Relaxed structures: Pnnm NiSb2(110) on I41/amd Mo2N(100)

2 cells of NiSb2(110) on 2 of Mo2N(100), with [001] along [001]; the film is strained by +4.5% and +2.8% in the plane and −2.1% along its normal. The learned potential PET-MAD placed the film on the substrate, for up to three pairs of terminations. DFT then relaxed up to 6 Å on each side of the interface, with the rest of the substrate held and the rest of the film rigid, and the same atoms of each slab alone.

The interface (48 Mo, 24 N, 12 Ni and 24 Sb atoms), relaxed in r2SCAN+rVV10:
108
Lattice="0 7.9133 0 -8.5105 0 0 0 0 36" pbc="T T F"
N -6.383 0.152 6.57
N -2.128 0.152 6.57
N -4.256 5.768 6.569
N -0.001 5.768 6.569
Mo -6.382 5.973 6.861
Mo -2.127 5.973 6.861
Mo -4.257 7.864 6.864
Mo -0.002 7.864 6.864
Mo -6.383 2.135 6.969
Mo -2.128 2.135 6.969
Mo -8.508 3.792 6.968
Mo -4.253 3.792 6.968
Mo -4.259 6.005 8.822
Mo -0.004 6.005 8.822
Mo -6.379 7.835 8.819
Mo -2.124 7.835 8.819
Mo -4.255 1.75 8.961
Mo 0.001 1.75 8.961
N -6.384 2.045 8.955
N -2.129 2.045 8.955
N -4.255 3.882 8.953
N 0 3.882 8.953
Mo -6.38 4.178 8.957
Mo -2.125 4.178 8.957
N -4.261 5.954 10.97
N -0.006 5.954 10.97
N -6.385 7.891 10.969
N -2.13 7.891 10.969
Mo -8.508 0.13 11.062
Mo -4.253 0.13 11.062
Mo -6.384 2.078 11.057
Mo -2.129 2.078 11.057
Mo -8.509 3.855 11.058
Mo -4.254 3.855 11.058
Mo -6.384 5.805 11.062
Mo -2.128 5.805 11.062
Mo -8.502 1.861 13.148
Mo -4.26 1.878 13.134
N -2.119 1.994 13.143
N -0.006 3.932 13.117
Mo -2.13 4.07 13.133
Mo -8.497 6.004 13.137
Mo -4.268 6.02 13.125
Mo -6.375 7.799 13.136
Mo -2.143 7.837 13.126
N -6.375 1.958 13.156
Mo -6.383 4.044 13.171
N -4.255 3.954 13.2
Mo -2.127 5.786 15.246
N -2.137 7.873 15.22
Mo -8.49 0.153 15.287
Mo -4.286 0.155 15.253
Mo -2.137 2.045 15.299
Mo -6.381 2.09 15.335
Mo -8.478 3.904 15.272
Mo -4.279 3.9 15.31
Mo -6.38 5.812 15.294
N -0.002 5.985 15.296
N -6.391 7.906 15.34
N -4.252 5.969 15.358
Mo -8.501 1.942 17.313
Mo -4.259 1.941 17.33
N -8.44 4.021 17.283
Mo -6.356 3.971 17.333
Mo -2.113 4.026 17.285
Mo -2.21 7.821 17.261
N -6.369 1.832 17.387
N -2.126 1.969 17.369
Mo -4.268 6.128 17.44
Mo -0.092 6.059 17.418
Mo -6.328 7.647 17.513
N -4.209 4.036 17.567
Ni -3.767 0.137 19.429
Sb -0.822 0.161 19.503
Ni -3.817 4.187 19.494
Sb -1.118 4.281 19.781
Ni -7.704 6.177 19.786
Ni -7.957 2.239 19.973
Sb -6.174 0.314 20.245
Sb -6.283 4.141 20.236
Sb -3.542 2.129 21.132
Sb -3.5 6.167 21.16
Sb -0.546 6.173 22.073
Sb -0.678 2.194 22.152
Sb -6.159 4.141 23.14
Sb -6.158 0.176 23.152
Ni -4.518 2.174 23.543
Ni -4.501 6.122 23.545
Ni -0.299 0.211 23.676
Ni -0.301 4.18 23.664
Sb -2.865 0.209 24.149
Sb -2.865 4.166 24.149
Sb -0.035 2.188 25.282
Sb -0.035 6.144 25.282
Sb -5.71 2.183 25.895
Sb -5.71 6.139 25.895
Sb -2.867 0.197 27.198
Sb -2.867 4.153 27.198
Ni -5.501 0.204 27.429
Ni -5.501 4.161 27.429
Ni -1.166 2.179 27.493
Ni -1.166 6.135 27.493
Sb -8.074 0.199 28.11
Sb -8.074 4.156 28.11
Sb -5.373 2.184 29.07
Sb -5.373 6.141 29.07
Sb -2.464 2.154 29.626
Sb -2.464 6.111 29.626

The strained slab of Pnnm NiSb2(110) alone (12 Ni and 24 Sb atoms), relaxed in r2SCAN+rVV10:
36
Lattice="0 7.9133 0 -8.5105 0 0 0 0 24" pbc="T T F"
Sb -0.291 0.05 6.877
Sb -0.291 4.006 6.877
Ni -2.834 0.05 7.408
Ni -7.211 2.027 7.395
Ni -2.834 4.006 7.408
Ni -7.211 5.983 7.395
Sb -5.502 0.048 7.553
Sb -5.502 4.005 7.553
Sb -2.739 2.028 8.823
Sb -2.738 5.985 8.823
Sb -8.419 2.029 9.535
Sb -8.419 5.985 9.535
Sb -5.486 0.051 10.463
Sb -5.486 4.007 10.463
Ni -8.107 0.051 11.142
Ni -3.84 2.029 11.084
Ni -8.107 4.008 11.142
Ni -3.84 5.986 11.084
Sb -2.183 0.052 11.63
Sb -2.183 4.009 11.63
Sb -7.864 2.03 12.764
Sb -7.864 5.987 12.764
Sb -5.029 2.025 13.377
Sb -5.029 5.982 13.377
Sb -2.185 0.039 14.68
Sb -2.185 3.996 14.68
Ni -4.819 0.047 14.91
Ni -4.819 4.003 14.91
Ni -0.484 2.021 14.975
Ni -0.484 5.978 14.975
Sb -7.392 0.042 15.591
Sb -7.392 3.999 15.591
Sb -4.691 2.027 16.551
Sb -4.691 5.984 16.551
Sb -1.782 1.997 17.107
Sb -1.782 5.954 17.107

The interface (48 Mo, 24 N, 12 Ni and 24 Sb atoms), relaxed in r2SCAN+rVV10:
108
Lattice="0 7.9133 0 -8.5105 0 0 0 0 38.4" pbc="T T F"
N -6.383 0.152 7.552
N -2.128 0.152 7.552
N -4.256 5.768 7.551
N -0.001 5.768 7.551
Mo -6.382 5.973 7.843
Mo -2.127 5.973 7.843
Mo -4.257 7.864 7.846
Mo -0.002 7.864 7.846
Mo -6.383 2.135 7.951
Mo -2.128 2.135 7.951
Mo -8.508 3.792 7.95
Mo -4.253 3.792 7.95
Mo -4.259 6.005 9.804
Mo -0.004 6.005 9.804
Mo -6.379 7.835 9.801
Mo -2.124 7.835 9.801
Mo -4.255 1.75 9.943
Mo 0.001 1.75 9.943
N -6.384 2.045 9.937
N -2.129 2.045 9.937
N -4.255 3.882 9.935
N 0 3.882 9.935
Mo -6.38 4.178 9.939
Mo -2.125 4.178 9.939
Mo -8.508 0.13 12.044
Mo -4.253 0.13 12.044
Mo -6.384 2.078 12.039
Mo -2.129 2.078 12.039
Mo -8.509 3.855 12.04
Mo -4.254 3.855 12.04
Mo -6.384 5.805 12.044
Mo -2.128 5.805 12.044
N -4.261 5.954 11.952
N -0.006 5.954 11.952
N -6.385 7.891 11.951
N -2.13 7.891 11.951
Mo -8.509 1.886 14.128
Mo -4.264 1.87 14.144
N -6.389 1.96 14.135
N -2.131 1.992 14.124
N -4.246 3.947 14.125
N -8.505 3.965 14.141
Mo -6.382 4.039 14.141
Mo -2.116 4.064 14.129
Mo -8.501 6.032 14.097
Mo -4.249 6.018 14.096
Mo -6.39 7.808 14.106
Mo -2.131 7.841 14.105
Mo -4.259 0.146 16.241
Mo -0.005 0.136 16.265
Mo -2.113 1.996 16.292
Mo -6.379 2.055 16.316
Mo -8.505 3.856 16.303
Mo -4.277 3.891 16.266
Mo -6.38 5.802 16.251
Mo -2.122 5.763 16.28
N -4.252 5.978 16.281
N -0.004 5.953 16.27
N -2.13 7.827 16.288
N -6.381 7.89 16.288
Mo -6.357 4.028 18.246
Mo -4.266 1.919 18.269
Mo -2.089 4.072 18.323
Mo -8.484 6.013 18.327
Mo -4.219 6.001 18.335
Mo -2.129 7.835 18.349
N -6.405 1.921 18.399
Mo -0.02 1.856 18.393
N -2.147 1.999 18.351
N -8.468 3.949 18.412
N -4.213 3.968 18.351
Mo -6.457 7.753 18.356
Ni -0.098 7.763 20.108
Sb -4.433 0.077 20.262
Sb -1.929 5.845 20.527
Sb -5.678 4.118 20.88
Sb -1.237 2.046 21.219
Ni -4.152 2.144 21.747
Ni -4.311 6.047 21.798
Ni -8.114 3.973 21.873
Sb -7.066 6.359 22.095
Sb -6.737 1.791 22.25
Sb -3.869 0.141 23.383
Sb -3.782 4.107 23.402
Sb -1.056 0.317 23.916
Sb -0.936 4.211 23.947
Sb -6.669 6.195 25.043
Sb -6.663 2.227 25.104
Ni -5.034 0.248 25.597
Ni -0.778 2.226 25.599
Ni -5.034 4.205 25.597
Ni -0.778 6.182 25.599
Sb -3.385 2.225 26.212
Sb -3.385 6.181 26.212
Sb -0.524 0.248 27.225
Sb -0.524 4.205 27.225
Sb -6.204 0.247 27.844
Sb -6.204 4.203 27.844
Sb -3.436 2.222 29.112
Sb -3.436 6.178 29.112
Ni -1.776 0.241 29.344
Ni -1.776 4.198 29.344
Ni -6.03 2.226 29.403
Ni -6.03 6.183 29.403
Sb -0.107 2.215 30.075
Sb -0.107 6.171 30.075
Sb -6.367 0.25 30.989
Sb -6.367 4.207 30.989

The strained slab of Pnnm NiSb2(110) alone (12 Ni and 24 Sb atoms), relaxed in r2SCAN+rVV10:
36
Lattice="0 7.9133 0 -8.5105 0 0 0 0 24" pbc="T T F"
Sb -4.03 0.071 6.7
Sb -5.583 4.037 7.019
Sb -1.7 6.101 7.497
Sb -1.616 2.089 7.566
Ni -0.141 0.094 8.187
Ni -4.282 2.07 8.219
Ni -8.245 4.021 8.172
Ni -4.326 6.015 8.235
Sb -6.879 1.888 8.601
Sb -6.909 6.185 8.607
Sb -4.045 0.09 9.793
Sb -3.948 4.048 9.787
Sb -1.074 4.041 10.295
Sb -1.218 0.088 10.378
Sb -6.803 2.079 11.492
Sb -6.802 6.016 11.494
Ni -5.172 0.09 12.016
Ni -0.916 2.068 12.018
Ni -5.172 4.046 12.016
Ni -0.916 6.024 12.018
Sb -3.524 2.067 12.631
Sb -3.524 6.023 12.631
Sb -0.662 0.09 13.644
Sb -0.662 4.047 13.644
Sb -6.343 0.088 14.264
Sb -6.343 4.045 14.264
Sb -3.574 2.064 15.531
Sb -3.574 6.02 15.531
Ni -1.914 0.083 15.763
Ni -6.168 2.068 15.822
Ni -1.914 4.04 15.763
Ni -6.168 6.024 15.822
Sb -0.246 2.057 16.494
Sb -0.246 6.013 16.494
Sb -6.506 0.092 17.409
Sb -6.506 4.048 17.409

The interface (48 Mo, 24 N, 12 Ni and 24 Sb atoms), relaxed in r2SCAN+rVV10:
108
Lattice="0 7.9133 0 -8.5105 0 0 0 0 38.4" pbc="T T F"
N -6.383 0.152 7.605
N -2.128 0.152 7.605
N -4.256 5.768 7.604
N -0.001 5.768 7.604
Mo -6.382 5.973 7.896
Mo -2.127 5.973 7.896
Mo -4.257 7.864 7.899
Mo -0.002 7.864 7.899
Mo -6.383 2.135 8.004
Mo -2.128 2.135 8.004
Mo -8.508 3.792 8.003
Mo -4.253 3.792 8.003
Mo -4.259 6.005 9.857
Mo -0.004 6.005 9.857
Mo -6.379 7.835 9.853
Mo -2.124 7.835 9.853
Mo -4.255 1.75 9.995
Mo 0.001 1.75 9.995
N -6.384 2.045 9.989
N -2.129 2.045 9.989
N -4.255 3.882 9.988
N 0 3.882 9.988
Mo -6.38 4.178 9.992
Mo -2.125 4.178 9.992
N -4.261 5.954 12.005
N -0.006 5.954 12.005
N -6.385 7.891 12.004
N -2.13 7.891 12.004
Mo -8.508 0.13 12.097
Mo -4.253 0.13 12.097
Mo -6.384 2.078 12.091
Mo -2.129 2.078 12.091
Mo -8.509 3.855 12.093
Mo -4.254 3.855 12.093
Mo -6.384 5.805 12.097
Mo -2.128 5.805 12.097
Mo -8.506 1.864 14.18
Mo -4.259 1.892 14.191
N -6.385 1.975 14.162
N -2.127 1.995 14.19
N -8.509 3.942 14.181
N -4.251 3.973 14.177
Mo -6.375 4.052 14.19
Mo -2.132 4.075 14.184
Mo -8.505 6.016 14.163
Mo -4.257 6.04 14.171
Mo -6.385 7.819 14.173
Mo -2.12 7.838 14.158
Mo -8.505 0.148 16.312
Mo -2.169 1.999 16.321
Mo -6.358 2.051 16.318
Mo -8.502 3.938 16.324
Mo -6.387 5.785 16.347
Mo -2.114 5.757 16.291
N -4.25 5.952 16.317
N -2.127 7.828 16.335
Mo -4.271 0.128 16.359
Mo -4.264 3.852 16.363
N -0.002 6.003 16.409
N -6.388 7.861 16.357
Mo -0.027 1.949 18.235
Mo -2.119 4.015 18.292
Mo -6.394 4.103 18.339
Mo -4.292 1.839 18.417
N -6.433 2.019 18.369
N -4.267 3.944 18.402
N -0.003 4.045 18.447
Mo -4.216 6.043 18.412
Mo -6.386 7.85 18.449
Mo -2.127 7.876 18.352
N -2.172 1.982 18.493
Mo -8.48 6.125 18.558
Sb -2.142 5.786 20.34
Sb -0.018 0.596 20.498
Sb -6.107 5.837 20.496
Sb -5.437 1.25 21.062
Sb -2.901 3.136 22.169
Sb -3.021 7.259 22.607
Ni -1.235 1.173 22.717
Ni -5.567 7.152 22.717
Ni -5.548 3.131 22.762
Ni -1.372 5.166 22.775
Sb -8.15 3.193 23.143
Sb -8.127 7.007 23.224
Sb -5.363 5.113 24.312
Sb -5.348 1.21 24.374
Sb -2.428 1.276 24.993
Sb -2.513 5.191 24.991
Sb -8.069 3.213 26.096
Sb -8.069 7.17 26.096
Ni -6.409 1.237 26.622
Ni -2.165 3.226 26.601
Ni -6.409 5.194 26.622
Ni -2.165 7.183 26.601
Sb -4.753 3.217 27.265
Sb -4.753 7.173 27.265
Sb -1.854 1.248 28.218
Sb -1.854 5.204 28.218
Sb -7.536 1.237 28.884
Sb -7.536 5.194 28.884
Sb -4.77 3.214 30.155
Sb -4.77 7.171 30.155
Ni -7.43 3.216 30.307
Ni -7.43 7.173 30.307
Ni -3.044 1.234 30.375
Ni -3.044 5.191 30.375
Sb -1.447 3.215 30.848
Sb -1.447 7.171 30.848

The strained slab of Pnnm NiSb2(110) alone (12 Ni and 24 Sb atoms), relaxed in r2SCAN+rVV10:
36
Lattice="0 7.9133 0 -8.5105 0 0 0 0 24" pbc="T T F"
Sb -2.357 5.482 6.705
Sb -8.433 1.094 7.102
Sb -5.603 1.514 7.561
Sb -5.29 5.463 7.56
Sb -2.878 3.451 8.688
Sb -2.852 7.468 8.722
Ni -1.188 1.551 9.159
Ni -5.458 3.481 9.188
Ni -1.302 5.42 9.192
Ni -5.405 7.416 9.204
Sb -8.025 7.257 9.419
Sb -8.066 3.531 9.546
Sb -5.281 1.494 10.764
Sb -5.26 5.437 10.778
Sb -2.387 1.528 11.408
Sb -2.427 5.464 11.385
Sb -8.064 3.489 12.5
Sb -8.064 7.446 12.5
Ni -6.404 1.513 13.026
Ni -2.16 3.502 13.005
Ni -6.404 5.47 13.026
Ni -2.16 7.459 13.005
Sb -4.748 3.493 13.669
Sb -4.748 7.449 13.669
Sb -1.849 1.524 14.622
Sb -1.849 5.481 14.622
Sb -7.531 1.514 15.288
Sb -7.531 5.47 15.288
Sb -4.765 3.49 16.559
Sb -4.765 7.447 16.559
Ni -7.425 3.492 16.711
Ni -7.425 7.449 16.711
Ni -3.039 1.51 16.779
Ni -3.039 5.467 16.779
Sb -1.442 3.491 17.252
Sb -1.442 7.448 17.252
